Relaxed structures from a DFT study of Si on Al's site at the 1/2⟨110⟩ edge dislocation in Al (Fm-3m)

They can include metastable forms and reference structures, such as a clean host or a free molecule. Learned potentials proposed many of the starting structures, and made any amorphous part.

The defect in the dipole's cell (Al743Si), relaxed in PBEsol with the first 502 atoms held:
744
Lattice="44.2214 0 0 0.0733 27.8419 2.4589 0 0 9.8355" pbc="T T T"
Al 5.705 1.381 0.748
Al 17.616 1.38 0.744
Al 8.663 1.494 0.717
Al 11.652 1.538 0.703
Al 14.649 1.497 0.713
Al 29.39 0.795 0.841
Al 26.454 0.918 0.82
Al 23.516 1.069 0.798
Al 44.054 1.094 0.795
Al 2.763 1.239 0.775
Al 20.571 1.227 0.774
Al 29.549 7.71 0.784
Al 32.38 7.662 0.786
Al 35.214 7.672 0.785
Al 38.047 7.735 0.78
Al 26.724 7.805 0.781
Al 40.875 7.838 0.775
Al 23.913 7.932 0.781
Al 43.688 7.966 0.775
Al 2.254 8.104 0.787
Al 21.132 8.079 0.795
Al 18.395 8.247 0.841
Al 4.997 8.258 0.827
Al 7.69 8.405 0.917
Al 15.707 8.394 0.939
Al 10.361 8.413 1.019
Al 13.035 8.398 1.031
Al 7.086 3.719 1.524
Al 16.238 3.718 1.517
Al 10.112 3.793 1.476
Al 13.195 3.79 1.47
Al 33.798 3.027 1.644
Al 27.994 3.139 1.628
Al 30.898 3.052 1.641
Al 36.697 3.073 1.636
Al 39.597 3.172 1.621
Al 25.085 3.265 1.61
Al 42.499 3.298 1.605
Al 1.188 3.435 1.587
Al 22.164 3.411 1.589
Al 4.118 3.578 1.564
Al 19.221 3.568 1.561
Al 28.193 10.083 1.593
Al 25.406 10.202 1.598
Al 0.751 10.38 1.605
Al 22.637 10.352 1.61
Al 3.505 10.539 1.625
Al 19.889 10.521 1.634
Al 22.864 17.443 1.628
Al 20.097 17.596 1.641
Al 6.101 17.719 1.649
Al 17.312 17.719 1.646
Al 8.904 17.8 1.65
Al 11.71 17.828 1.65
Al 14.514 17.8 1.649
Al 6.241 10.697 1.658
Al 17.155 10.689 1.668
Al 8.977 10.79 1.696
Al 11.7 10.8 1.716
Al 14.421 10.78 1.704
Al 11.655 6.036 2.095
Al 8.524 6.027 2.199
Al 14.783 6.018 2.173
Al 5.454 5.922 2.335
Al 17.883 5.912 2.322
Al 32.364 5.342 2.441
Al 29.497 5.393 2.436
Al 35.23 5.352 2.439
Al 38.097 5.42 2.431
Al 26.625 5.492 2.425
Al 40.967 5.527 2.42
Al 23.745 5.62 2.411
Al 43.842 5.652 2.407
Al 2.512 5.784 2.388
Al 20.845 5.761 2.386
Al 26.855 12.482 2.41
Al 24.095 12.63 2.425
Al 2.047 12.819 2.445
Al 21.346 12.799 2.448
Al 24.37 19.717 2.442
Al 1.468 26.739 2.443
Al 22.008 26.727 2.445
Al 4.394 26.88 2.424
Al 19.069 26.879 2.423
Al 7.321 27.003 2.404
Al 16.133 27.007 2.401
Al 4.802 12.976 2.467
Al 18.598 12.964 2.473
Al 7.563 13.094 2.491
Al 10.326 13.146 2.512
Al 13.083 13.143 2.515
Al 15.841 13.085 2.497
Al 21.592 19.866 2.459
Al 4.633 19.992 2.464
Al 18.784 19.995 2.46
Al 7.463 20.091 2.46
Al 10.297 20.148 2.455
Al 13.13 20.15 2.454
Al 15.961 20.096 2.456
Al 24.955 26.569 2.469
Al 22.045 1.147 3.245
Al 1.297 1.166 3.244
Al 4.233 1.311 3.221
Al 19.095 1.305 3.219
Al 7.181 1.444 3.191
Al 16.135 1.446 3.186
Al 10.153 1.526 3.166
Al 13.155 1.528 3.164
Al 30.964 7.679 3.245
Al 33.797 7.66 3.245
Al 36.631 7.697 3.241
Al 28.135 7.753 3.241
Al 39.463 7.782 3.236
Al 25.316 7.866 3.239
Al 42.284 7.9 3.233
Al 0.865 8.034 3.237
Al 22.517 8.003 3.244
Al 25.527 14.91 3.235
Al 27.922 0.852 3.29
Al 24.986 0.992 3.268
Al 3.632 8.179 3.261
Al 19.757 8.16 3.271
Al 6.349 8.34 3.325
Al 17.047 8.333 3.343
Al 22.78 15.08 3.26
Al 20.027 15.244 3.281
Al 3.373 15.255 3.282
Al 6.145 15.385 3.292
Al 17.263 15.379 3.293
Al 8.927 15.467 3.3
Al 11.709 15.494 3.305
Al 14.488 15.464 3.302
Al 23.22 22.108 3.301
Al 20.329 22.245 3.282
Al 5.983 22.359 3.272
Al 8.851 22.444 3.263
Al 14.583 22.448 3.261
Al 17.453 22.364 3.269
Al 11.717 22.477 3.258
Al 9.027 8.428 3.433
Al 11.697 8.394 3.499
Al 14.37 8.41 3.452
Al 11.652 3.796 3.923
Al 2.65 3.506 4.036
Al 20.697 3.488 4.035
Al 17.735 3.647 4
Al 5.596 3.651 4.005
Al 8.59 3.769 3.958
Al 14.726 3.768 3.95
Al 32.348 3.03 4.102
Al 35.247 3.042 4.1
Al 29.447 3.089 4.094
Al 38.147 3.118 4.088
Al 26.541 3.199 4.078
Al 41.047 3.233 4.072
Al 23.627 3.337 4.059
Al 43.952 3.366 4.055
Al 29.592 10.04 4.051
Al 26.798 10.138 4.054
Al 24.019 10.274 4.062
Al 43.587 10.305 4.057
Al 21.261 10.434 4.079
Al 2.13 10.458 4.072
Al 4.874 10.62 4.099
Al 18.521 10.609 4.109
Al 15.787 10.747 4.146
Al 7.609 10.757 4.136
Al 24.239 17.359 4.075
Al 21.483 17.522 4.095
Al 4.702 17.663 4.107
Al 18.706 17.662 4.103
Al 7.502 17.765 4.108
Al 10.307 17.821 4.109
Al 13.113 17.821 4.108
Al 15.914 17.766 4.107
Al 24.828 24.307 4.126
Al 21.895 24.46 4.102
Al 4.472 24.598 4.084
Al 18.979 24.6 4.082
Al 7.372 24.71 4.068
Al 16.072 24.715 4.065
Al 10.271 24.779 4.057
Al 13.17 24.782 4.056
Al 10.341 10.801 4.169
Al 13.059 10.794 4.173
Al 10.096 6.039 4.586
Al 13.213 6.032 4.57
Al 6.968 5.985 4.738
Al 16.353 5.978 4.715
Al 19.376 5.836 4.822
Al 3.973 5.853 4.828
Al 11.724 27.094 4.846
Al 33.797 5.339 4.899
Al 28.062 5.438 4.89
Al 30.931 5.361 4.898
Al 36.663 5.38 4.894
Al 39.532 5.47 4.885
Al 25.187 5.554 4.878
Al 42.403 5.588 4.873
Al 1.063 5.718 4.858
Al 22.299 5.689 4.859
Al 25.473 12.552 4.875
Al 22.72 12.714 4.894
Al 3.424 12.899 4.914
Al 19.973 12.884 4.919
Al 6.181 13.042 4.938
Al 17.221 13.032 4.944
Al 22.986 19.793 4.912
Al 20.191 19.933 4.919
Al 6.047 20.046 4.921
Al 17.374 20.05 4.917
Al 8.88 20.126 4.916
Al 14.546 20.129 4.914
Al 11.713 20.156 4.913
Al 26.432 26.49 4.943
Al 23.481 26.648 4.915
Al 2.931 26.811 4.892
Al 20.538 26.804 4.893
Al 5.857 26.946 4.872
Al 17.601 26.947 4.871
Al 8.787 27.05 4.854
Al 14.664 27.054 4.852
Al 8.945 13.128 4.961
Al 14.462 13.121 4.967
Al 11.705 13.151 4.976
Al 8.663 1.494 5.635
Al 11.652 1.538 5.621
Al 14.649 1.497 5.631
Al 26.454 0.919 5.738
Al 23.516 1.069 5.716
Al 44.054 1.094 5.713
Al 2.763 1.239 5.692
Al 20.571 1.227 5.692
Al 5.705 1.381 5.666
Al 17.616 1.38 5.662
Al 29.549 7.71 5.702
Al 32.38 7.662 5.704
Al 35.214 7.672 5.702
Al 38.047 7.735 5.698
Al 26.724 7.805 5.698
Al 40.875 7.838 5.693
Al 23.913 7.932 5.698
Al 43.688 7.966 5.693
Al 2.254 8.104 5.704
Al 21.132 8.079 5.712
Al 4.997 8.258 5.745
Al 24.154 14.994 5.707
Al 21.405 15.164 5.73
Al 4.758 15.325 5.746
Al 18.647 15.317 5.747
Al 21.772 22.178 5.749
Al 4.548 22.304 5.736
Al 18.89 22.308 5.734
Al 7.418 22.407 5.726
Al 16.018 22.412 5.723
Al 10.284 22.468 5.719
Al 13.15 22.47 5.718
Al 29.39 0.795 5.759
Al 18.395 8.247 5.759
Al 7.69 8.405 5.835
Al 7.536 15.433 5.756
Al 15.876 15.428 5.757
Al 10.318 15.488 5.762
Al 13.099 15.486 5.763
Al 24.678 22.036 5.776
Al 10.361 8.413 5.937
Al 13.035 8.397 5.948
Al 15.707 8.394 5.856
Al 7.086 3.719 6.442
Al 16.238 3.718 6.435
Al 10.112 3.792 6.393
Al 13.195 3.789 6.388
Al 27.994 3.139 6.546
Al 39.597 3.172 6.539
Al 25.085 3.265 6.528
Al 42.499 3.298 6.522
Al 1.188 3.435 6.505
Al 22.164 3.411 6.507
Al 4.118 3.578 6.481
Al 19.221 3.568 6.479
Al 28.193 10.083 6.511
Al 25.406 10.202 6.516
Al 0.751 10.38 6.522
Al 22.637 10.352 6.528
Al 3.505 10.539 6.543
Al 22.864 17.443 6.545
Al 20.435 24.532 6.55
Al 5.922 24.658 6.534
Al 17.525 24.662 6.532
Al 8.822 24.752 6.52
Al 11.72 24.79 6.514
Al 14.621 24.756 6.518
Al 33.798 3.027 6.561
Al 30.898 3.052 6.558
Al 36.697 3.073 6.554
Al 19.889 10.521 6.552
Al 6.241 10.697 6.576
Al 17.155 10.689 6.586
Al 8.977 10.79 6.614
Al 11.7 10.8 6.634
Al 14.421 10.78 6.622
Al 20.097 17.596 6.559
Al 6.101 17.719 6.567
Al 17.312 17.719 6.564
Al 8.904 17.8 6.567
Al 11.71 17.828 6.567
Al 14.514 17.8 6.566
Al 23.359 24.385 6.572
Al 3.02 24.534 6.551
Al 11.655 6.036 7.013
Al 8.525 6.027 7.116
Al 14.782 6.018 7.09
Al 17.883 5.912 7.24
Al 38.097 5.42 7.349
Al 26.625 5.492 7.343
Al 40.967 5.527 7.338
Al 23.745 5.62 7.328
Al 43.842 5.652 7.325
Al 2.512 5.784 7.306
Al 20.845 5.761 7.304
Al 5.454 5.922 7.253
Al 26.855 12.481 7.327
Al 24.095 12.63 7.343
Al 4.394 26.88 7.342
Al 19.069 26.879 7.341
Al 7.321 27.003 7.321
Al 16.133 27.007 7.319
Al 10.255 27.081 7.307
Al 13.195 27.084 7.307
Al 32.364 5.342 7.358
Al 29.497 5.393 7.354
Al 35.23 5.352 7.356
Al 2.047 12.819 7.362
Al 21.346 12.799 7.365
Al 4.802 12.976 7.385
Al 18.598 12.964 7.391
Al 7.563 13.094 7.408
Al 10.326 13.146 7.43
Al 13.083 13.143 7.433
Al 15.841 13.085 7.415
Al 24.37 19.717 7.36
Al 21.592 19.866 7.376
Al 4.633 19.992 7.382
Al 18.784 19.995 7.377
Al 7.463 20.091 7.377
Al 10.297 20.148 7.373
Al 13.13 20.15 7.372
Al 15.961 20.096 7.374
Al 24.955 26.569 7.387
Al 1.468 26.739 7.361
Al 22.008 26.727 7.363
Al 4.233 1.311 8.139
Al 19.095 1.305 8.136
Al 7.181 1.444 8.108
Al 16.135 1.446 8.104
Al 10.153 1.526 8.083
Al 13.154 1.528 8.081
Al 27.922 0.852 8.207
Al 24.986 0.992 8.185
Al 22.045 1.147 8.163
Al 1.297 1.166 8.161
Al 30.964 7.68 8.162
Al 33.797 7.66 8.162
Al 36.631 7.697 8.159
Al 28.135 7.753 8.158
Al 39.463 7.782 8.153
Al 25.316 7.866 8.156
Al 42.284 7.9 8.15
Al 0.865 8.034 8.155
Al 22.518 8.003 8.161
Al 3.632 8.179 8.178
Al 19.757 8.159 8.188
Al 6.349 8.34 8.242
Al 25.527 14.91 8.153
Al 22.78 15.08 8.178
Al 20.027 15.244 8.198
Al 3.373 15.255 8.199
Al 6.145 15.385 8.21
Al 17.263 15.379 8.211
Al 8.927 15.467 8.218
Al 11.709 15.494 8.223
Al 14.488 15.464 8.22
Al 23.22 22.108 8.219
Al 20.329 22.245 8.2
Al 5.983 22.359 8.19
Al 8.851 22.444 8.18
Al 14.583 22.448 8.178
Al 17.453 22.364 8.187
Al 11.717 22.477 8.176
Al 17.047 8.334 8.26
Al 9.026 8.428 8.35
Al 11.697 8.394 8.416
Al 14.37 8.41 8.369
Al 11.652 3.796 8.841
Al 17.735 3.647 8.917
Al 5.597 3.651 8.922
Al 8.59 3.769 8.875
Al 14.726 3.768 8.867
Al 32.348 3.03 9.02
Al 35.247 3.042 9.017
Al 29.447 3.089 9.011
Al 38.147 3.118 9.005
Al 26.541 3.199 8.996
Al 41.047 3.233 8.989
Al 23.627 3.337 8.976
Al 43.952 3.366 8.972
Al 2.649 3.506 8.953
Al 20.697 3.488 8.953
Al 29.592 10.04 8.968
Al 26.798 10.138 8.971
Al 24.019 10.274 8.979
Al 43.587 10.305 8.975
Al 21.261 10.434 8.996
Al 2.13 10.458 8.99
Al 4.874 10.62 9.017
Al 18.522 10.609 9.026
Al 24.239 17.359 8.993
Al 21.483 17.522 9.012
Al 4.702 17.663 9.024
Al 18.706 17.662 9.021
Al 7.502 17.765 9.025
Al 10.307 17.821 9.026
Al 13.113 17.821 9.025
Al 15.914 17.766 9.024
Al 24.828 24.307 9.044
Al 21.895 24.46 9.019
Al 4.472 24.598 9.001
Al 18.979 24.6 8.999
Al 7.372 24.71 8.985
Al 16.072 24.715 8.983
Al 10.271 24.779 8.975
Al 13.17 24.782 8.974
Al 15.787 10.747 9.063
Al 7.609 10.757 9.053
Al 10.341 10.801 9.086
Al 13.059 10.794 9.09
Al 10.095 6.039 9.503
Al 13.213 6.032 9.488
Al 16.352 5.978 9.631
Al 19.376 5.836 9.739
Al 3.973 5.853 9.745
Al 6.968 5.985 9.654
Al 33.797 5.339 9.816
Al 28.062 5.438 9.807
Al 30.931 5.361 9.815
Al 36.663 5.38 9.811
Al 39.532 5.47 9.802
Al 25.187 5.554 9.795
Al 42.403 5.588 9.79
Al 1.063 5.718 9.775
Al 22.299 5.689 9.777
Al 25.473 12.552 9.792
Al 22.72 12.714 9.812
Al 3.424 12.899 9.832
Al 19.973 12.884 9.837
Al 22.986 19.793 9.829
Al 20.191 19.933 9.836
Al 6.047 20.046 9.838
Al 17.374 20.05 9.834
Al 8.88 20.126 9.833
Al 14.546 20.129 9.831
Al 11.713 20.156 9.83
Al 23.481 26.648 9.833
Al 2.931 26.811 9.81
Al 20.538 26.804 9.81
Al 5.857 26.946 9.79
Al 17.601 26.948 9.788
Al 8.787 27.05 9.771
Al 11.724 27.094 9.764
Al 14.664 27.054 9.77
Al 6.181 13.042 9.855
Al 17.221 13.032 9.861
Al 8.945 13.128 9.878
Al 14.462 13.122 9.884
Al 11.705 13.151 9.893
Al 26.432 26.49 9.86
Al 24.154 14.994 10.624
Al 21.405 15.164 10.648
Al 7.418 22.407 10.643
Al 16.018 22.412 10.64
Al 10.284 22.468 10.636
Al 13.15 22.47 10.635
Al 4.758 15.325 10.664
Al 18.647 15.317 10.664
Al 7.536 15.433 10.673
Al 15.876 15.428 10.674
Al 10.318 15.488 10.68
Al 13.099 15.486 10.681
Al 24.677 22.036 10.693
Al 21.772 22.178 10.667
Al 4.548 22.304 10.654
Al 18.89 22.308 10.651
Al 17.525 24.662 11.449
Al 8.822 24.751 11.437
Al 11.72 24.79 11.431
Al 14.621 24.756 11.435
Al 23.359 24.385 11.489
Al 3.02 24.534 11.468
Al 20.435 24.532 11.468
Al 5.922 24.658 11.452
Al 10.255 27.081 12.225
Al 13.195 27.084 12.224
Al 35.27 0.739 0.849
Al 38.201 0.825 0.833
Al 41.126 0.951 0.812
Al 32.333 0.725 0.851
Al 31.084 17.036 1.529
Al 33.804 17.019 1.524
Al 30.993 10.009 1.591
Al 33.797 9.988 1.591
Al 36.603 10.023 1.592
Al 39.406 10.11 1.593
Al 42.198 10.235 1.595
Al 36.524 17.032 1.553
Al 28.348 17.112 1.565
Al 39.254 17.136 1.592
Al 25.612 17.273 1.602
Al 41.989 17.302 1.622
Al 0.526 17.456 1.639
Al 3.305 17.599 1.646
Al 32.471 19.427 2.192
Al 35.15 19.405 2.201
Al 29.793 19.414 2.285
Al 32.407 12.327 2.394
Al 35.187 12.332 2.398
Al 29.628 12.378 2.399
Al 37.968 12.394 2.406
Al 40.744 12.509 2.414
Al 43.51 12.659 2.427
Al 37.802 19.398 2.363
Al 27.104 19.547 2.388
Al 40.49 19.581 2.43
Al 43.242 19.73 2.46
Al 1.814 19.866 2.466
Al 30.883 26.309 2.527
Al 33.889 26.271 2.532
Al 36.865 26.329 2.519
Al 27.912 26.417 2.499
Al 39.813 26.446 2.484
Al 42.758 26.594 2.462
Al 31.043 14.689 3.187
Al 33.798 14.665 3.182
Al 36.556 14.694 3.203
Al 28.282 14.769 3.21
Al 39.318 14.788 3.228
Al 42.073 14.94 3.249
Al 33.802 0.721 3.311
Al 30.862 0.75 3.306
Al 36.736 0.775 3.302
Al 39.663 0.885 3.282
Al 42.59 1.022 3.262
Al 0.609 15.101 3.268
Al 26.151 21.96 3.342
Al 41.551 21.981 3.323
Al 0.232 22.114 3.298
Al 3.111 22.242 3.283
Al 38.568 21.838 3.394
Al 29.195 21.825 3.46
Al 35.463 21.769 3.549
Al 32.34 21.782 3.593
Al 32.395 9.991 4.05
Al 35.2 9.998 4.05
Al 32.441 17.021 3.981
Al 35.157 17.015 3.995
Al 29.714 17.059 4.005
Al 37.888 17.065 4.04
Al 26.978 17.186 4.043
Al 38.005 10.061 4.051
Al 40.804 10.169 4.052
Al 40.619 17.219 4.07
Al 43.366 17.379 4.092
Al 1.913 17.53 4.103
Al 39.925 24.181 4.144
Al 42.872 24.328 4.12
Al 1.567 24.466 4.101
Al 30.813 24.039 4.211
Al 33.9 24.014 4.228
Al 27.795 24.149 4.162
Al 36.946 24.052 4.191
Al 33.797 19.424 4.647
Al 31.123 19.407 4.69
Al 36.458 19.382 4.747
Al 28.448 19.464 4.801
Al 31.016 12.345 4.855
Al 33.796 12.321 4.854
Al 28.24 12.423 4.863
Al 36.578 12.355 4.86
Al 39.358 12.446 4.869
Al 42.128 12.582 4.879
Al 0.668 12.739 4.894
Al 39.131 19.499 4.868
Al 25.743 19.634 4.88
Al 41.859 19.657 4.911
Al 0.413 19.8 4.925
Al 3.221 19.931 4.926
Al 41.288 26.521 4.931
Al 44.225 26.667 4.911
Al 32.383 26.279 4.991
Al 35.381 26.291 4.99
Al 29.394 26.355 4.974
Al 38.343 26.385 4.961
Al 32.419 14.668 5.641
Al 35.176 14.67 5.65
Al 41.127 0.952 5.731
Al 29.661 14.72 5.657
Al 37.938 14.732 5.677
Al 26.903 14.833 5.681
Al 40.696 14.863 5.699
Al 43.451 15.02 5.719
Al 1.99 15.179 5.734
Al 1.674 22.179 5.749
Al 32.333 0.724 5.769
Al 35.269 0.739 5.766
Al 38.2 0.824 5.751
Al 27.653 21.885 5.848
Al 40.079 21.914 5.804
Al 43.007 22.048 5.768
Al 37.029 21.789 5.936
Al 30.766 21.793 5.998
Al 33.899 21.776 6.059
Al 31.078 17.03 6.449
Al 33.795 17.008 6.442
Al 30.993 10.009 6.509
Al 33.797 9.987 6.509
Al 36.603 10.024 6.509
Al 39.406 10.11 6.51
Al 42.198 10.236 6.513
Al 36.52 17.031 6.475
Al 28.344 17.11 6.483
Al 39.25 17.146 6.516
Al 25.611 17.273 6.52
Al 41.989 17.302 6.542
Al 0.526 17.456 6.557
Al 3.305 17.599 6.565
Al 29.296 24.083 6.645
Al 38.442 24.113 6.624
Al 26.307 24.228 6.601
Al 41.404 24.258 6.589
Al 0.111 24.397 6.569
Al 32.352 24.021 6.685
Al 35.433 24.016 6.677
Al 32.457 19.421 7.119
Al 35.119 19.38 7.142
Al 29.787 19.413 7.203
Al 32.407 12.327 7.312
Al 35.187 12.332 7.315
Al 29.628 12.378 7.318
Al 37.968 12.394 7.323
Al 40.744 12.51 7.332
Al 43.51 12.659 7.345
Al 37.766 19.433 7.297
Al 27.102 19.547 7.307
Al 40.475 19.583 7.356
Al 43.237 19.73 7.379
Al 1.813 19.866 7.386
Al 30.884 26.308 7.444
Al 36.865 26.327 7.438
Al 27.911 26.418 7.417
Al 39.817 26.45 7.405
Al 42.759 26.595 7.38
Al 33.885 26.273 7.452
Al 31.042 14.691 8.107
Al 33.798 14.667 8.102
Al 36.556 14.694 8.122
Al 28.281 14.769 8.128
Al 39.318 14.793 8.146
Al 33.802 0.72 8.228
Al 30.863 0.75 8.224
Al 36.736 0.776 8.219
Al 39.663 0.884 8.2
Al 42.59 1.022 8.181
Al 42.073 14.942 8.168
Al 0.609 15.1 8.186
Al 41.552 21.982 8.241
Al 0.233 22.114 8.216
Al 3.111 22.242 8.201
Al 38.598 21.855 8.303
Al 26.151 21.96 8.261
Al 29.199 21.826 8.378
Al 35.481 21.732 8.476
Al 32.332 21.786 8.505
Al 32.447 17.028 8.9
Al 35.163 17.024 8.914
Al 29.716 17.06 8.923
Al 32.395 9.991 8.968
Al 35.2 9.998 8.967
Al 38.006 10.061 8.968
Al 40.804 10.168 8.97
Al 37.881 17.075 8.956
Al 26.979 17.187 8.962
Al 40.613 17.228 8.988
Al 43.363 17.38 9.01
Al 1.912 17.53 9.02
Al 42.872 24.328 9.037
Al 1.567 24.466 9.019
Al 30.814 24.041 9.129
Al 33.905 24.006 9.141
Al 36.943 24.033 9.109
Al 27.797 24.149 9.08
Al 39.93 24.184 9.068
Al 31.137 19.41 9.607
Al 33.832 19.435 9.57
Si 36.454 19.336 9.669
Al 28.455 19.465 9.718
Al 31.017 12.347 9.773
Al 33.796 12.322 9.772
Al 28.241 12.424 9.781
Al 36.578 12.353 9.779
Al 39.357 12.447 9.787
Al 42.129 12.582 9.796
Al 0.668 12.738 9.812
Al 39.088 19.509 9.781
Al 25.745 19.634 9.798
Al 41.842 19.66 9.826
Al 0.408 19.799 9.842
Al 3.22 19.931 9.843
Al 44.225 26.667 9.829
Al 32.385 26.276 9.909
Al 35.382 26.29 9.905
Al 29.394 26.356 9.892
Al 38.339 26.381 9.878
Al 41.29 26.522 9.851
Al 29.663 14.722 10.575
Al 32.422 14.673 10.558
Al 35.177 14.67 10.568
Al 37.937 14.732 10.593
Al 26.904 14.834 10.599
Al 40.696 14.861 10.613
Al 43.451 15.02 10.636
Al 1.99 15.179 10.652
Al 40.074 21.908 10.729
Al 43.005 22.047 10.685
Al 1.673 22.178 10.667
Al 37.033 21.725 10.82
Al 27.653 21.885 10.764
Al 30.771 21.793 10.918
Al 33.891 21.786 10.971
Al 38.43 24.096 11.54
Al 26.307 24.227 11.519
Al 41.405 24.254 11.508
Al 0.11 24.397 11.486
Al 32.349 24.024 11.605
Al 35.446 24.011 11.587
Al 29.297 24.083 11.563
